Relaxed crystal structures

NiZrSe2 (P21/m), no spin, relaxed in r2SCAN+rVV10:
{"group": "P2_1/m", "cell": {"a": 6.486, "b": 3.894, "c": 6.117, "beta": 87.96}, "sites": [["Zr", "2e", 0.243, 0.25, -0.0178], ["Se", "2e", 0.5638, 0.25, 0.2584], ["Se", "2e", 0.8961, 0.25, 0.72], ["Ni", "2e", 0.917, 0.25, 0.3021]]}

NiHfSe2 (P3m1), relaxed in r2SCAN+rVV10:
{"group": "P3m1", "cell": {"a": 3.852, "c": 5.927}, "sites": [["Hf", "1a", 0, 0, 0], ["Se", "1b", "1/3", "2/3", 0.2651], ["Se", "1c", "2/3", "1/3", 0.7391], ["Ni", "1c", "2/3", "1/3", 0.3251]]}
